Relaxed structures: I41/amd Sn(101) on Fm-3m NbN(100)

5 cells of Sn(101) on 10 of NbN(100), with [1-1-1] along [001]; the film is strained by +3.6% and −3.5% in the plane and +0.5% along its normal. The learned potential PET-MAD placed the film on the substrate, for up to three pairs of terminations. DFT then relaxed up to 6 Å on each side of the interface, with the rest of the substrate held and the rest of the film rigid, and the same atoms of each slab alone.

The interface (N60Nb60Sn50), relaxed in r2SCAN+rVV10:
170
Lattice="3.1143 3.1143 0 -15.5714 15.5714 0 0 0 40.32" pbc="T T F"
N -3.106 3.116 7.288
N 0.008 3.116 7.288
N -6.221 6.23 7.288
N -3.106 6.23 7.288
N -9.335 9.344 7.288
N -6.221 9.345 7.288
N -12.449 12.459 7.288
N -9.335 12.459 7.288
N -15.563 15.573 7.288
N -12.449 15.573 7.288
Nb -1.551 1.558 7.563
Nb -4.666 4.672 7.563
Nb -1.551 4.672 7.563
Nb -7.78 7.786 7.563
Nb -4.666 7.786 7.563
Nb -10.894 10.9 7.563
Nb -7.78 10.9 7.563
Nb -14.009 14.015 7.563
Nb -10.894 14.015 7.563
Nb -14.009 17.129 7.563
Nb 0.001 0.001 9.486
Nb -3.114 3.116 9.486
Nb 0.001 3.116 9.486
Nb -6.228 6.23 9.486
Nb -3.114 6.23 9.486
Nb -9.342 9.344 9.486
Nb -6.228 9.344 9.486
Nb -12.456 12.458 9.486
Nb -9.342 12.458 9.486
Nb -12.456 15.573 9.486
N -1.556 1.559 9.673
N 1.558 1.559 9.673
N -4.67 4.673 9.673
N -1.556 4.673 9.673
N -7.785 7.788 9.673
N -4.67 7.788 9.673
N -10.899 10.902 9.673
N -7.785 10.902 9.673
N -14.013 14.016 9.673
N -10.899 14.016 9.673
N 0 0 11.839
Nb -1.557 1.557 11.839
Nb 1.557 1.557 11.839
N -3.114 3.114 11.839
N 0 3.114 11.839
Nb -4.671 4.671 11.839
Nb -1.557 4.671 11.839
N -6.229 6.229 11.839
N -3.114 6.229 11.839
Nb -7.786 7.786 11.839
Nb -4.671 7.786 11.839
N -9.343 9.343 11.839
N -6.229 9.343 11.839
Nb -10.9 10.9 11.839
Nb -7.786 10.9 11.839
N -12.457 12.457 11.839
N -9.343 12.457 11.839
Nb -14.014 14.014 11.839
Nb -10.9 14.014 11.839
N -12.457 15.571 11.839
N -1.387 1.563 14.018
N 1.561 1.725 14.026
Nb 0.004 3.294 14.01
N -1.721 4.673 14.024
Nb 0.003 6.056 14.01
Nb -6.047 6.228 14.005
Nb -3.291 6.233 14.01
N -1.558 7.619 14.023
N -7.615 7.79 14.021
N -4.672 7.958 14.017
Nb -6.226 9.525 14.006
N -7.946 10.9 14.031
Nb -6.221 12.273 14.003
Nb -9.438 12.521 14.017
N -7.718 13.914 14.028
N -11.002 14.089 14.006
Nb -9.275 15.476 14.016
Nb -15.396 15.575 14.01
Nb -12.644 15.578 14.007
N -10.902 16.969 14.021
N 0.008 2.961 16.175
N 2.964 3.13 16.175
N -3.116 3.267 16.19
Nb -1.408 4.662 16.246
Nb 1.413 4.673 16.244
Nb -4.675 4.817 16.239
N -2.958 6.221 16.179
Nb -4.658 7.635 16.23
N -6.213 9.19 16.182
N -3.264 9.35 16.171
N -9.361 9.478 16.179
Nb -4.809 10.908 16.237
N -9.222 12.398 16.214
Nb -10.823 13.932 16.243
N -12.322 15.54 16.184
N -9.435 15.66 16.176
Nb -14.003 16.985 16.249
Nb -7.641 10.878 16.262
Nb -10.95 11.005 16.267
Nb -14.043 14.155 16.252
Nb -0.029 3.18 18.325
Nb -6.187 6.216 18.311
Nb -3.164 6.239 18.326
Nb 0 6.197 18.32
Nb -9.311 9.312 18.334
Nb -6.242 9.383 18.323
Nb -12.379 12.408 18.332
Nb -9.348 12.471 18.337
Nb -12.498 15.607 18.335
Nb -12.427 18.65 18.332
N -1.552 1.56 18.439
N 1.529 1.575 18.443
N -7.766 7.776 18.439
N -4.682 7.804 18.427
N -1.55 7.778 18.443
N -10.901 14.021 18.427
N -10.879 17.106 18.435
N -1.58 4.695 18.452
N -10.862 10.874 18.478
N -7.787 10.915 18.466
Sn -9.67 15.331 21.238
Sn 0.014 0.295 21.32
Sn -6.071 6.352 21.349
Sn -6.299 12.377 21.313
Sn 0.088 3.24 21.352
Sn -2.913 6.417 21.369
Sn -12.602 15.197 21.411
Sn -3.039 3.378 21.466
Sn -6.013 9.372 21.501
Sn -9.27 12.274 21.633
Sn -12.373 17.204 23.675
Sn -11.457 11.987 23.824
Sn -7.85 9.302 23.881
Sn -4.216 6.566 24.025
Sn -0.415 3.938 24.113
Sn -4.092 9.52 24.296
Sn -3.303 3.768 24.512
Sn -7.718 12.219 24.508
Sn 0.63 1.246 24.948
Sn -11.16 14.739 24.895
Sn 1.28 4.332 26.652
Sn -2.457 6.823 26.652
Sn -6.194 9.315 26.652
Sn -9.931 11.806 26.652
Sn -13.668 14.297 26.652
Sn -1.597 4.075 27.612
Sn -5.335 6.567 27.612
Sn -5.957 12.172 27.612
Sn -9.695 14.664 27.612
Sn -13.432 17.155 27.612
Sn -0.232 1.33 29.462
Sn -0.855 6.936 29.462
Sn -4.592 9.428 29.462
Sn -8.329 11.919 29.462
Sn -12.066 14.41 29.462
Sn -0.003 4.19 30.463
Sn -3.74 6.682 30.463
Sn -7.477 9.173 30.463
Sn -11.214 11.665 30.463
Sn -11.837 17.27 30.463
Sn 1.186 1.454 32.236
Sn -2.551 3.946 32.236
Sn -6.288 6.437 32.236
Sn -6.911 12.043 32.236
Sn -10.648 14.534 32.236
Sn 1.49 4.323 33.142
Sn -2.247 6.814 33.142
Sn -5.984 9.306 33.142
Sn -9.721 11.797 33.142
Sn -13.458 14.289 33.142

The strained slab of I41/amd Sn(101) alone (Sn50), relaxed in r2SCAN+rVV10:
50
Lattice="3.1143 3.1143 0 -15.5714 15.5714 0 0 0 25.6" pbc="T T F"
Sn -1.741 4.046 6.741
Sn -5.481 6.538 6.745
Sn -6.099 12.144 6.732
Sn -9.839 14.631 6.736
Sn -13.578 17.121 6.752
Sn -0.822 1.309 7.666
Sn -1.439 6.916 7.666
Sn -5.18 9.41 7.664
Sn -8.909 11.898 7.665
Sn -12.649 14.383 7.667
Sn -0.238 4.159 9.417
Sn -3.972 6.652 9.417
Sn -7.715 9.144 9.411
Sn -11.448 11.63 9.411
Sn -12.066 17.236 9.42
Sn 0.607 1.408 10.46
Sn -3.13 3.9 10.463
Sn -3.754 9.509 10.46
Sn -7.489 11.996 10.464
Sn -11.224 14.484 10.463
Sn 1.339 4.281 12.323
Sn -2.398 6.772 12.323
Sn -6.135 9.264 12.323
Sn -9.872 11.755 12.323
Sn -13.609 14.246 12.323
Sn -1.538 4.024 13.283
Sn -5.275 6.516 13.283
Sn -5.898 12.121 13.283
Sn -9.635 14.613 13.283
Sn -13.373 17.104 13.283
Sn -0.173 1.279 15.133
Sn -0.796 6.885 15.133
Sn -4.533 9.377 15.133
Sn -8.27 11.868 15.133
Sn -12.007 14.359 15.133
Sn 0.056 4.139 16.134
Sn -3.681 6.631 16.134
Sn -7.418 9.122 16.134
Sn -11.155 11.614 16.134
Sn -11.778 17.219 16.134
Sn 1.246 1.403 17.907
Sn -2.491 3.895 17.907
Sn -6.229 6.386 17.907
Sn -6.851 11.992 17.907
Sn -10.589 14.483 17.907
Sn 1.55 4.272 18.813
Sn -2.188 6.763 18.813
Sn -5.925 9.255 18.813
Sn -9.662 11.746 18.813
Sn -13.399 14.238 18.813
